Relaxed structures from a DFT study of the aqueous cleavage of the Si-N bond of Si(NHSiH3)2F-NHSiH3 (a cluster model of silicon nitride) by HF2⁻; 3 further explicit waters

They can include metastable forms and fragments. Learned potentials proposed many of the starting structures.

The reactants' complex (3 F, 19 H, 3 N, 3 O and 4 Si atoms, charge -1, singlet), relaxed in B3LYP-D4 in a continuum of water:
32
pbc="F F F"
F -1.538 1.034 -0.857
Si 0.058 0.647 -0.74
N 0.268 -0.968 -1.219
Si 0.491 -1.558 -2.83
N 0.771 1.754 -1.829
Si 2.454 1.97 -2.184
N 0.553 0.881 0.868
Si 0.965 2.376 1.635
F 0.212 -2.992 0.941
F 0.492 -1.487 2.637
O -1.817 -0.313 3.316
O -2.464 -3.061 0.254
O -3.232 -0.459 0.955
H 0.265 -1.687 -0.484
H 1.828 -1.209 -3.382
H -0.523 -0.992 -3.756
H 0.363 -3.035 -2.799
H 0.125 2.369 -2.326
H 2.734 1.782 -3.63
H 3.2 0.958 -1.4
H 2.926 3.327 -1.807
H 0.59 0.052 1.474
H 2.35 2.819 1.321
H 0.853 2.194 3.103
H 0.048 3.457 1.194
H 0.355 -2.268 1.785
H -1.592 0.6 3.552
H -0.953 -0.74 3.107
H -1.516 -3.075 0.496
H -2.755 -2.148 0.479
H -2.779 0.124 0.323
H -2.731 -0.35 1.801

The products' complex (3 F, 19 H, 3 N, 3 O and 4 Si atoms, charge -1, singlet), relaxed in B3LYP-D4 in a continuum of water:
32
pbc="F F F"
F -0.314 1.837 0.739
Si 0.435 1.549 -0.828
N -0.663 0.255 -1.142
Si -0.663 -0.806 -2.497
N 1.985 1.426 -0.07
Si 3.498 1.101 -0.829
N 0.214 -0.946 2
Si 1.636 -1.728 1.366
F 1.169 1.311 -2.378
F -0.048 3.059 -1.291
O -2.983 2.128 1.076
O -3.968 -0.369 0.236
O -2.065 -2.266 1.016
H -1.774 -2.722 0.212
H 0.626 -1.517 -2.704
H -1.003 -0.135 -3.781
H -1.705 -1.839 -2.244
H 2.015 1.582 0.936
H 3.908 2.137 -1.815
H 4.53 1.075 0.242
H 3.537 -0.211 -1.526
H 0.046 0.019 1.702
H 1.682 -3.073 1.995
H 1.506 -1.872 -0.099
H 2.922 -1.044 1.665
H -1.337 0.03 -0.414
H -3.14 2.281 2.02
H 0.115 -0.989 3.016
H -3.623 0.498 0.544
H -2.007 2.056 0.99
H -3.284 -1.021 0.508
H -1.248 -1.805 1.356

An intermediate (3 F, 19 H, 3 N, 3 O and 4 Si atoms, charge -1, singlet), relaxed in B3LYP-D4 in a continuum of water:
32
pbc="F F F"
F -0.651 0.074 -1.444
Si -0.075 -1.083 -0.285
N -1.512 -2.02 -0.442
Si -1.919 -3.476 0.396
N 1.414 -1.208 -1.162
Si 1.682 -0.68 -2.796
N -0.199 0.27 1.002
Si -1.882 0.682 1.546
F 0.499 -2.12 0.96
F 1.089 2.585 0.457
O 0.834 3.553 2.877
O -0.576 2.882 -1.567
O 3.158 0.95 0.165
H -2.178 -1.709 -1.146
H -2.035 -3.289 1.864
H -3.244 -3.915 -0.117
H -0.95 -4.579 0.16
H 2.048 -1.935 -0.83
H 0.665 -1.184 -3.754
H 1.728 0.797 -2.908
H 3.005 -1.219 -3.206
H 0.341 -0.025 1.826
H -2.39 -0.479 2.299
H -2.689 0.976 0.351
H -1.756 1.869 2.418
H 0.277 1.159 0.687
H -0.062 3.308 3.153
H 0.917 3.193 1.955
H -0.734 1.93 -1.699
H 0.07 2.881 -0.817
H 2.684 0.186 -0.217
H 2.442 1.624 0.272

An intermediate (3 F, 19 H, 3 N, 3 O and 4 Si atoms, charge -1, singlet), relaxed in B3LYP-D4 in a continuum of water:
32
pbc="F F F"
F 0.315 1.638 0.538
Si -0.174 0.178 -0.291
N -1.832 0.57 -0.002
Si -2.447 1.842 0.986
N 0.64 0.779 -1.773
Si 0.884 2.508 -2.027
N 0.784 -0.755 0.835
Si 2.017 -0.102 1.868
F -0.631 -1.288 -1.157
F 2.869 -0.313 -1.948
O -2.231 -3.052 0.367
O -1.235 -1.748 2.679
O 1.561 -2.807 -2.078
H 0.714 -2.417 -1.791
H -2.147 3.202 0.467
H -1.956 1.788 2.389
H -3.926 1.69 1.022
H 0.232 0.342 -2.606
H -0.318 3.316 -1.718
H 1.2 2.675 -3.469
H 2.036 2.984 -1.232
H 1.933 0.168 -1.838
H 2.998 0.769 1.172
H 2.761 -1.261 2.431
H 1.443 0.665 3
H -2.523 -0.085 -0.362
H -1.719 -2.519 -0.269
H 0.937 -1.727 0.565
H -0.559 -1.315 2.104
H -1.982 -2.66 1.233
H -1.807 -1.024 2.976
H 2.164 -2.04 -2.069
